Relaxed crystal structures

Ba3Al2P4 (Pnma), relaxed in HSEsol:
{"group": "Pnma", "cell": {"a": 7.221, "b": 11.485, "c": 11.493}, "sites": [["Ba", "4c", 0.0961, 0.25, 0.2351], ["Ba", "8d", 0.0783, 0.0781, 0.8611], ["Al", "8d", 0.0584, 0.1248, 0.5362], ["P", "4c", 0.3081, 0.25, 0.4724], ["P", "4c", 0.409, 0.25, 0.8299], ["P", "8d", 0.1541, 0.5571, 0.6131]]}

Nd3Cu3Sb4 (I-43d), relaxed in HSEsol:
{"group": "I-43d", "cell": {"a": 9.633}, "sites": [["Nd", "12a", 0.375, 0, 0.25], ["Cu", "12b", 0.875, 0, 0.25], ["Sb", "16c", 0.0793, 0.0793, 0.0793]]}

Ga2Te5 (I4/m), relaxed in HSEsol:
{"group": "I4/m", "cell": {"a": 7.93, "c": 6.829}, "sites": [["Ga", "4d", 0, 0.5, 0.25], ["Te", "2a", 0, 0, 0], ["Te", "8h", 0.1848, 0.3289, 0]]}

Mg4CdTe5 (P3m1), relaxed in HSEsol:
{"group": "P3m1", "cell": {"a": 4.563, "c": 36.949}, "sites": [["Mg", "1a", 0, 0, 0], ["Mg", "1a", 0, 0, 0.1992], ["Mg", "1a", 0, 0, 0.3984], ["Mg", "1a", 0, 0, 0.5998], ["Mg", "1a", 0, 0, 0.801], ["Mg", "1b", "1/3", "2/3", 0.0996], ["Mg", "1b", "1/3", "2/3", 0.2988], ["Mg", "1b", "1/3", "2/3", 0.9004], ["Cd", "1b", "1/3", "2/3", 0.4983], ["Cd", "1b", "1/3", "2/3", 0.6995], ["Te", "1a", 0, 0, 0.1238], ["Te", "1a", 0, 0, 0.323], ["Te", "1a", 0, 0, 0.5244], ["Te", "1a", 0, 0, 0.7256], ["Te", "1a", 0, 0, 0.9247], ["Te", "1b", "1/3", "2/3", 0.0243], ["Te", "1b", "1/3", "2/3", 0.2234], ["Te", "1b", "1/3", "2/3", 0.4223], ["Te", "1b", "1/3", "2/3", 0.6236], ["Te", "1b", "1/3", "2/3", 0.8251]]}

Mg4CdTe5 (I-4), relaxed in HSEsol:
{"group": "I-4", "cell": {"a": 10.158, "c": 6.433}, "sites": [["Cd", "2a", 0, 0, 0], ["Mg", "8g", 0.1997, 0.4004, 0.0009], ["Te", "2c", 0, 0.5, 0.25], ["Te", "8g", 0.2019, 0.899, 0.2521]]}
